Relaxed structures from a DFT study of the Zr adatom on Si-terminated C49 ZrSi2(021)

They can include metastable forms and reference structures, such as a clean host or a free molecule. Learned potentials proposed many of the starting structures, and made any amorphous part.

A slab (Si60Zr31), relaxed in r2SCAN with the first 30 atoms held:
91
Lattice="9.2195 8.288 0 -9.2195 8.288 0 0 0 24" pbc="T T F"
Si -1.844 3.771 6.5
Si 1.844 3.771 6.5
Si -3.688 12.059 6.5
Si 0 12.059 6.5
Si 3.688 12.059 6.5
Si -7.376 8.607 6.841
Si -3.688 8.607 6.841
Si 0 8.607 6.841
Si 3.688 8.607 6.841
Si 7.376 8.607 6.841
Zr -3.688 5.872 7.536
Zr 0 5.872 7.536
Zr 3.688 5.872 7.536
Zr -1.844 14.16 7.536
Zr 1.844 14.16 7.536
Zr 0 2.237 7.787
Zr -5.532 10.525 7.787
Zr -1.844 10.525 7.787
Zr 1.844 10.525 7.787
Zr 5.532 10.525 7.787
Si -5.532 7.79 8.482
Si -1.844 7.79 8.482
Si 1.844 7.79 8.482
Si 5.532 7.79 8.482
Si 0 16.078 8.482
Si -1.844 4.338 8.824
Si 1.844 4.338 8.824
Si -3.688 12.626 8.824
Si 0 12.626 8.824
Si 3.688 12.626 8.824
Si -1.842 2.152 9.808
Si 1.849 2.15 9.805
Si -3.693 10.438 9.805
Si -0.002 10.44 9.808
Si 3.688 10.447 9.824
Si -7.373 6.972 10.148
Si -3.691 6.972 10.147
Si -0.015 6.982 10.136
Si 3.688 6.983 10.142
Si 7.39 6.982 10.136
Zr -3.692 4.243 10.827
Zr 0 4.249 10.823
Zr 3.688 4.246 10.834
Zr -1.844 12.537 10.823
Zr 1.848 12.53 10.827
Zr 0.011 0.627 11.122
Zr -5.532 8.908 11.135
Zr -1.855 8.915 11.122
Zr 1.836 8.91 11.128
Zr 5.54 8.91 11.128
Si 1.846 6.173 11.739
Si 5.529 6.174 11.739
Si -5.532 6.174 11.77
Si -1.855 6.182 11.762
Si 0.011 14.47 11.762
Si 1.844 2.746 12.157
Si -1.847 2.759 12.16
Si -3.688 11.034 12.157
Si 0.003 11.046 12.16
Si 3.688 11.051 12.194
Si -7.366 8.893 13.141
Si -3.698 8.893 13.141
Si -0.03 8.894 13.116
Si 7.406 8.895 13.117
Si 3.688 8.892 13.16
Si 3.688 5.357 13.418
Si -3.697 5.303 13.508
Si -0.048 5.322 13.485
Si -1.796 13.609 13.485
Si 1.852 13.591 13.508
Zr -0.009 2.554 14.167
Zr -1.834 10.842 14.168
Zr 1.836 10.821 14.205
Zr 5.54 10.821 14.205
Zr -5.532 10.872 14.198
Zr 1.753 7.314 14.252
Zr 5.623 7.315 14.251
Zr -5.532 7.286 14.365
Zr -1.863 7.289 14.352
Zr 0.019 15.577 14.352
Si -1.86 4.625 15.002
Si 0.015 12.913 15.002
Si 3.688 12.903 15.008
Si 1.735 4.562 15.058
Si -3.579 12.849 15.058
Si -0.023 9.086 15.435
Si 7.399 9.086 15.435
Si 3.688 8.886 15.531
Si -7.367 9.11 15.453
Si -3.696 9.11 15.453
Zr 3.688 5.914 16.077

A slab (Si60Zr31), relaxed in r2SCAN with the first 30 atoms held:
91
Lattice="9.2195 8.288 0 -9.2195 8.288 0 0 0 24" pbc="T T F"
Si -1.844 3.771 6.5
Si 1.844 3.771 6.5
Si -3.688 12.059 6.5
Si 0 12.059 6.5
Si 3.688 12.059 6.5
Si -7.376 8.607 6.841
Si -3.688 8.607 6.841
Si 0 8.607 6.841
Si 3.688 8.607 6.841
Si 7.376 8.607 6.841
Zr -3.688 5.872 7.536
Zr 0 5.872 7.536
Zr 3.688 5.872 7.536
Zr -1.844 14.16 7.536
Zr 1.844 14.16 7.536
Zr 0 2.237 7.787
Zr -5.532 10.525 7.787
Zr -1.844 10.525 7.787
Zr 1.844 10.525 7.787
Zr 5.532 10.525 7.787
Si -5.532 7.79 8.482
Si -1.844 7.79 8.482
Si 1.844 7.79 8.482
Si 5.532 7.79 8.482
Si 0 16.078 8.482
Si -1.844 4.338 8.824
Si 1.844 4.338 8.824
Si -3.688 12.626 8.824
Si 0 12.626 8.824
Si 3.688 12.626 8.824
Si 1.84 2.144 9.799
Si -1.845 2.154 9.814
Si -3.686 10.439 9.812
Si 0.002 10.426 9.796
Si 3.688 10.442 9.807
Si -7.361 6.988 10.133
Si -3.687 6.982 10.149
Si -0.007 6.98 10.134
Si 3.674 6.975 10.131
Si 7.379 6.974 10.138
Zr -0.008 4.247 10.819
Zr 3.684 4.236 10.819
Zr -3.687 4.252 10.824
Zr -1.841 12.524 10.819
Zr 1.847 12.546 10.825
Zr 0.005 0.616 11.124
Zr -5.527 8.915 11.131
Zr -1.841 8.908 11.134
Zr 1.844 8.904 11.12
Zr 5.526 8.903 11.122
Si 5.531 6.166 11.747
Si -5.529 6.191 11.778
Si -1.841 6.178 11.778
Si 1.868 6.161 11.787
Si -0.023 14.455 11.787
Si 1.82 2.737 12.142
Si 0.021 11.026 12.139
Si -1.846 2.755 12.168
Si -3.69 11.021 12.163
Si 3.695 11.044 12.153
Si -7.379 8.865 13.123
Si 0.013 8.869 13.122
Si 3.681 8.892 13.119
Si 7.379 8.872 13.121
Si -3.687 8.902 13.191
Si 3.633 5.368 13.433
Si -1.871 13.654 13.364
Si -3.687 5.33 13.511
Si -0.009 5.318 13.504
Si 1.875 13.625 13.504
Zr -0.01 2.548 14.189
Zr 5.489 7.316 14.247
Zr -5.596 10.849 14.174
Zr -1.779 10.838 14.162
Zr 1.867 10.84 14.165
Zr 5.531 10.847 14.182
Zr 0.018 15.588 14.334
Zr -5.52 7.306 14.378
Zr -1.835 7.295 14.371
Zr 1.843 7.29 14.368
Si -1.846 4.643 14.994
Si 1.851 4.631 14.98
Si 0.067 12.827 15.01
Si 3.693 12.924 15.001
Si -7.382 9.081 15.436
Si 0.022 9.084 15.433
Si 3.695 9.076 15.438
Si 7.333 9.03 15.456
Si -3.662 9.144 15.553
Zr -2.192 13.553 15.97
Si -3.666 11.418 16.11

A slab (Si60Zr31), relaxed in r2SCAN with the first 30 atoms held:
91
Lattice="9.2195 8.288 0 -9.2195 8.288 0 0 0 24" pbc="T T F"
Si -1.844 3.771 6.5
Si 1.844 3.771 6.5
Si -3.688 12.059 6.5
Si 0 12.059 6.5
Si 3.688 12.059 6.5
Si -7.376 8.607 6.841
Si -3.688 8.607 6.841
Si 0 8.607 6.841
Si 3.688 8.607 6.841
Si 7.376 8.607 6.841
Zr -3.688 5.872 7.536
Zr 0 5.872 7.536
Zr 3.688 5.872 7.536
Zr -1.844 14.16 7.536
Zr 1.844 14.16 7.536
Zr 0 2.237 7.787
Zr -5.532 10.525 7.787
Zr -1.844 10.525 7.787
Zr 1.844 10.525 7.787
Zr 5.532 10.525 7.787
Si -5.532 7.79 8.482
Si -1.844 7.79 8.482
Si 1.844 7.79 8.482
Si 5.532 7.79 8.482
Si 0 16.078 8.482
Si -1.844 4.338 8.824
Si 1.844 4.338 8.824
Si -3.688 12.626 8.824
Si 0 12.626 8.824
Si 3.688 12.626 8.824
Si 1.832 2.122 9.772
Si -1.844 2.157 9.814
Si -3.676 10.41 9.772
Si 0 10.445 9.814
Si 3.688 10.446 9.815
Si -7.382 6.976 10.157
Si -3.681 6.976 10.157
Si 0.001 6.977 10.153
Si 3.688 6.974 10.154
Si 7.375 6.977 10.153
Zr 3.688 4.244 10.802
Zr -3.688 4.254 10.83
Zr -0.014 4.258 10.82
Zr -1.83 12.546 10.82
Zr 1.844 12.542 10.83
Zr -0.013 0.609 11.133
Zr -5.532 8.905 11.109
Zr -1.831 8.897 11.133
Zr 1.843 8.905 11.13
Zr 5.532 8.905 11.13
Si -5.532 6.188 11.778
Si -1.83 6.179 11.795
Si 1.844 6.179 11.779
Si 5.532 6.179 11.779
Si -0.014 14.467 11.795
Si 1.769 2.711 12.075
Si -3.613 10.998 12.075
Si -1.853 2.748 12.164
Si 0.009 11.036 12.164
Si 3.688 11.038 12.163
Si 0.012 8.876 13.14
Si 3.688 8.879 13.134
Si 7.364 8.876 13.14
Si -7.393 8.878 13.172
Si -3.671 8.878 13.172
Si 3.688 5.335 13.424
Si -3.679 5.33 13.521
Si 1.835 13.618 13.521
Si 0.039 5.297 13.573
Si -1.883 13.585 13.573
Zr -5.532 10.839 13.866
Zr -0.011 2.558 14.168
Zr -1.832 10.846 14.168
Zr 1.847 10.849 14.179
Zr 5.529 10.849 14.179
Zr -5.532 7.309 14.378
Zr -1.851 7.3 14.387
Zr 1.863 7.28 14.381
Zr 5.513 7.28 14.381
Zr 0.007 15.588 14.387
Si -1.839 4.639 15.012
Si -0.005 12.927 15.012
Si 3.688 12.951 15.001
Si 2.029 4.559 15.082
Si -3.872 12.847 15.082
Si 0.008 9.089 15.45
Si 3.688 9.092 15.445
Si 7.367 9.089 15.45
Si -7.329 9.206 15.531
Si -3.735 9.205 15.531
Zr -5.532 11.03 16.573

A slab (Si60Zr31), relaxed in r2SCAN with the first 30 atoms held:
91
Lattice="9.2195 8.288 0 -9.2195 8.288 0 0 0 24" pbc="T T F"
Si -1.844 3.771 6.5
Si 1.844 3.771 6.5
Si -3.688 12.059 6.5
Si 0 12.059 6.5
Si 3.688 12.059 6.5
Si -7.376 8.607 6.841
Si -3.688 8.607 6.841
Si 0 8.607 6.841
Si 3.688 8.607 6.841
Si 7.376 8.607 6.841
Zr -3.688 5.872 7.536
Zr 0 5.872 7.536
Zr 3.688 5.872 7.536
Zr -1.844 14.16 7.536
Zr 1.844 14.16 7.536
Zr 0 2.237 7.787
Zr -5.532 10.525 7.787
Zr -1.844 10.525 7.787
Zr 1.844 10.525 7.787
Zr 5.532 10.525 7.787
Si -5.532 7.79 8.482
Si -1.844 7.79 8.482
Si 1.844 7.79 8.482
Si 5.532 7.79 8.482
Si 0 16.078 8.482
Si -1.844 4.338 8.824
Si 1.844 4.338 8.824
Si -3.688 12.626 8.824
Si 0 12.626 8.824
Si 3.688 12.626 8.824
Si -1.842 2.147 9.811
Si 1.844 2.149 9.814
Si -3.69 10.435 9.811
Si -0.007 10.447 9.814
Si 3.695 10.447 9.814
Si -0.017 6.984 10.136
Si 3.705 6.984 10.136
Si -7.376 6.968 10.153
Si -3.687 6.971 10.151
Si 7.375 6.971 10.151
Zr -3.684 4.244 10.826
Zr -0.002 4.239 10.819
Zr 3.69 4.239 10.819
Zr -1.848 12.532 10.826
Zr 1.844 12.528 10.826
Zr 0.002 0.612 11.141
Zr -5.533 8.9 11.141
Zr -1.854 8.914 11.13
Zr 1.844 8.931 11.102
Zr 5.542 8.914 11.131
Si 1.844 6.179 11.633
Si -5.533 6.169 11.775
Si -1.851 6.181 11.76
Si 5.539 6.181 11.76
Si 0.001 14.457 11.775
Si -1.839 2.742 12.167
Si 1.844 2.74 12.166
Si -3.693 11.03 12.167
Si -0.008 11.051 12.173
Si 3.696 11.051 12.173
Si -7.376 8.88 13.149
Si -3.694 8.877 13.143
Si -0.025 8.891 13.136
Si 3.713 8.891 13.136
Si 7.382 8.877 13.143
Si -3.687 5.308 13.524
Si -0.023 5.291 13.484
Si 3.71 5.29 13.484
Si -1.845 13.596 13.524
Si 1.844 13.596 13.513
Zr 1.844 7.271 14.097
Zr 0 2.553 14.2
Zr -5.532 10.841 14.2
Zr -1.858 10.848 14.183
Zr 1.844 10.839 14.175
Zr 5.546 10.848 14.183
Zr -5.529 7.279 14.371
Zr -1.836 7.272 14.352
Zr 5.524 7.272 14.352
Zr -0.002 15.567 14.371
Si -1.833 4.628 15.005
Si -3.699 12.916 15.005
Si 0.002 12.892 14.998
Si 3.686 12.892 14.998
Si 1.843 4.765 15.055
Si -7.376 9.082 15.46
Si -3.69 9.08 15.453
Si 0.018 9.075 15.522
Si 3.67 9.075 15.522
Si 7.378 9.08 15.453
Zr 1.844 7.711 16.741

A slab (Si60Zr31), relaxed in r2SCAN with the first 30 atoms held:
91
Lattice="9.2195 8.288 0 -9.2195 8.288 0 0 0 24" pbc="T T F"
Si -1.844 3.771 6.5
Si 1.844 3.771 6.5
Si -3.688 12.059 6.5
Si 0 12.059 6.5
Si 3.688 12.059 6.5
Si -7.376 8.607 6.841
Si -3.688 8.607 6.841
Si 0 8.607 6.841
Si 3.688 8.607 6.841
Si 7.376 8.607 6.841
Zr -3.688 5.872 7.536
Zr 0 5.872 7.536
Zr 3.688 5.872 7.536
Zr -1.844 14.16 7.536
Zr 1.844 14.16 7.536
Zr 0 2.237 7.787
Zr -5.532 10.525 7.787
Zr -1.844 10.525 7.787
Zr 1.844 10.525 7.787
Zr 5.532 10.525 7.787
Si -5.532 7.79 8.482
Si -1.844 7.79 8.482
Si 1.844 7.79 8.482
Si 5.532 7.79 8.482
Si 0 16.078 8.482
Si -1.844 4.338 8.824
Si 1.844 4.338 8.824
Si -3.688 12.626 8.824
Si 0 12.626 8.824
Si 3.688 12.626 8.824
Si -1.844 2.159 9.825
Si 1.846 2.152 9.808
Si -3.683 10.438 9.805
Si -0.005 10.438 9.805
Si 3.686 10.44 9.808
Si -7.361 6.982 10.136
Si -3.685 6.973 10.148
Si -0.003 6.973 10.148
Si 3.673 6.982 10.136
Si 7.376 6.982 10.142
Zr -3.683 4.243 10.827
Zr -0.005 4.243 10.827
Zr 3.688 4.249 10.823
Zr -1.844 12.533 10.835
Zr 1.844 12.537 10.823
Zr 0.008 0.622 11.128
Zr -5.521 8.915 11.122
Zr -1.844 8.908 11.135
Zr 1.833 8.915 11.122
Zr 5.524 8.91 11.128
Si 5.534 6.173 11.739
Si -0.002 14.461 11.739
Si -5.52 6.182 11.762
Si -1.844 6.174 11.77
Si 1.832 6.182 11.762
Si -1.844 2.765 12.194
Si 1.84 2.759 12.16
Si -3.688 11.034 12.157
Si 0 11.034 12.157
Si 3.691 11.047 12.16
Si -7.346 8.894 13.116
Si -3.678 8.893 13.141
Si -0.01 8.893 13.141
Si 3.659 8.894 13.116
Si 7.376 8.893 13.16
Si -1.844 13.645 13.419
Si -3.679 5.304 13.509
Si -0.009 5.304 13.509
Si 3.64 5.322 13.485
Si 1.891 13.61 13.485
Zr 0.008 2.534 14.206
Zr -5.542 10.843 14.168
Zr 1.854 10.843 14.168
Zr 5.523 10.822 14.206
Zr -1.844 10.872 14.198
Zr 5.441 7.314 14.251
Zr 0.091 15.602 14.251
Zr -5.513 7.29 14.352
Zr -1.844 7.287 14.366
Zr 1.826 7.29 14.352
Si -1.844 4.616 15.009
Si 1.828 4.626 15.002
Si 3.704 12.913 15.002
Si -3.796 12.85 15.059
Si 0.108 12.85 15.059
Si -7.353 9.086 15.435
Si 3.665 9.085 15.435
Si 7.376 8.886 15.532
Si -3.68 9.11 15.453
Si -0.008 9.11 15.453
Zr -1.844 14.203 16.077

A slab (Si60Zr31), relaxed in r2SCAN with the first 30 atoms held:
91
Lattice="9.2195 8.288 0 -9.2195 8.288 0 0 0 24" pbc="T T F"
Si -1.844 3.771 6.5
Si 1.844 3.771 6.5
Si -3.688 12.059 6.5
Si 0 12.059 6.5
Si 3.688 12.059 6.5
Si -7.376 8.607 6.841
Si -3.688 8.607 6.841
Si 0 8.607 6.841
Si 3.688 8.607 6.841
Si 7.376 8.607 6.841
Zr -3.688 5.872 7.536
Zr 0 5.872 7.536
Zr 3.688 5.872 7.536
Zr -1.844 14.16 7.536
Zr 1.844 14.16 7.536
Zr 0 2.237 7.787
Zr -5.532 10.525 7.787
Zr -1.844 10.525 7.787
Zr 1.844 10.525 7.787
Zr 5.532 10.525 7.787
Si -5.532 7.79 8.482
Si -1.844 7.79 8.482
Si 1.844 7.79 8.482
Si 5.532 7.79 8.482
Si 0 16.078 8.482
Si -1.844 4.338 8.824
Si 1.844 4.338 8.824
Si -3.688 12.626 8.824
Si 0 12.626 8.824
Si 3.688 12.626 8.824
Si 1.839 2.131 9.782
Si -1.848 2.159 9.81
Si -3.686 10.442 9.816
Si 0.009 10.421 9.8
Si 3.685 10.447 9.823
Si -7.362 6.983 10.133
Si -3.683 6.976 10.149
Si -0.004 6.985 10.144
Si 3.67 6.983 10.13
Si 7.385 6.98 10.133
Zr -3.693 4.249 10.831
Zr 3.678 4.23 10.79
Zr -0.004 4.256 10.82
Zr -1.839 12.509 10.807
Zr 1.842 12.542 10.844
Zr 0.002 0.628 11.107
Zr -5.528 8.909 11.134
Zr -1.843 8.909 11.144
Zr 5.531 8.907 11.123
Zr 1.85 8.91 11.151
Si 5.525 6.143 11.666
Si -5.532 6.184 11.789
Si -1.843 6.181 11.788
Si 1.861 6.17 11.783
Si 0.016 14.487 11.767
Si 1.834 2.721 12.118
Si -1.843 2.763 12.159
Si 0.018 11.004 12.154
Si 3.689 11.041 12.184
Si -3.697 11.054 12.18
Si -7.391 8.857 13.115
Si 0.006 8.865 13.148
Si 7.404 8.882 13.124
Si -3.694 8.905 13.156
Si 3.703 8.884 13.186
Si -1.76 13.621 13.32
Si 3.607 5.332 13.39
Si -3.69 5.333 13.529
Si -0.008 5.342 13.521
Si 1.887 13.646 13.515
Zr 0.028 2.594 14.128
Zr 5.575 7.207 14.134
Zr -5.62 10.838 14.138
Zr -1.803 10.852 14.173
Zr 1.859 10.857 14.221
Zr 5.552 10.868 14.178
Zr -5.526 7.315 14.376
Zr -1.865 7.317 14.381
Zr 1.862 7.288 14.383
Zr -0.023 15.576 14.358
Si -1.84 4.642 15.003
Si 1.86 4.631 14.973
Si 0.001 12.858 14.977
Si 3.682 12.922 15.024
Si -7.398 9.098 15.421
Si 0.001 9.092 15.454
Si -3.705 9.222 15.465
Si 7.47 9.239 15.493
Si 3.824 8.992 15.562
Si -2.093 13.779 15.718
Zr 5.9 7.787 16.833

A slab (Si60Zr31), relaxed in r2SCAN with the first 30 atoms held:
91
Lattice="9.2195 8.288 0 -9.2195 8.288 0 0 0 24" pbc="T T F"
Si -1.844 3.771 6.5
Si 1.844 3.771 6.5
Si -3.688 12.059 6.5
Si 0 12.059 6.5
Si 3.688 12.059 6.5
Si -7.376 8.607 6.841
Si -3.688 8.607 6.841
Si 0 8.607 6.841
Si 3.688 8.607 6.841
Si 7.376 8.607 6.841
Zr -3.688 5.872 7.536
Zr 0 5.872 7.536
Zr 3.688 5.872 7.536
Zr -1.844 14.16 7.536
Zr 1.844 14.16 7.536
Zr 0 2.237 7.787
Zr -5.532 10.525 7.787
Zr -1.844 10.525 7.787
Zr 1.844 10.525 7.787
Zr 5.532 10.525 7.787
Si -5.532 7.79 8.482
Si -1.844 7.79 8.482
Si 1.844 7.79 8.482
Si 5.532 7.79 8.482
Si 0 16.078 8.482
Si -1.844 4.338 8.824
Si 1.844 4.338 8.824
Si -3.688 12.626 8.824
Si 0 12.626 8.824
Si 3.688 12.626 8.824
Si 1.846 2.147 9.811
Si -1.837 2.159 9.814
Si -3.688 10.437 9.814
Si -0.002 10.435 9.811
Si 3.681 10.447 9.814
Si 3.67 6.984 10.136
Si 7.393 6.984 10.136
Si -7.376 6.971 10.151
Si -3.688 6.968 10.153
Si 0.001 6.972 10.151
Zr -3.688 4.24 10.826
Zr 0.004 4.244 10.826
Zr 3.686 4.239 10.818
Zr -1.842 12.527 10.818
Zr 1.84 12.532 10.826
Zr 0.01 0.626 11.13
Zr -5.53 8.9 11.141
Zr -1.846 8.9 11.141
Zr 1.834 8.914 11.131
Zr 5.532 8.931 11.102
Si 5.532 6.179 11.633
Si -5.531 6.169 11.775
Si -1.845 6.169 11.775
Si 1.837 6.181 11.76
Si 0.007 14.469 11.76
Si 1.849 2.743 12.167
Si -1.836 2.763 12.173
Si -3.688 11.028 12.166
Si -0.005 11.03 12.167
Si 3.68 11.051 12.173
Si -7.37 8.877 13.143
Si -3.688 8.88 13.149
Si -0.006 8.877 13.143
Si 3.663 8.891 13.136
Si 7.4 8.891 13.136
Si -3.688 5.309 13.514
Si 0.001 5.309 13.525
Si 3.666 5.291 13.484
Si -1.822 13.579 13.484
Si 1.843 13.596 13.525
Zr 5.532 7.272 14.097
Zr 0.015 2.561 14.183
Zr -5.532 10.841 14.2
Zr -1.844 10.841 14.2
Zr 1.829 10.849 14.183
Zr 5.532 10.839 14.175
Zr -5.534 7.279 14.371
Zr -1.842 7.279 14.371
Zr 1.852 7.272 14.352
Zr -0.008 15.56 14.352
Si -1.846 4.604 14.999
Si 1.856 4.628 15.006
Si -0.012 12.916 15.006
Si 3.69 12.892 14.999
Si -3.688 13.053 15.055
Si -7.373 9.08 15.453
Si -3.688 9.082 15.46
Si -0.003 9.08 15.453
Si 3.705 9.076 15.522
Si 7.358 9.076 15.521
Zr 5.532 7.714 16.74
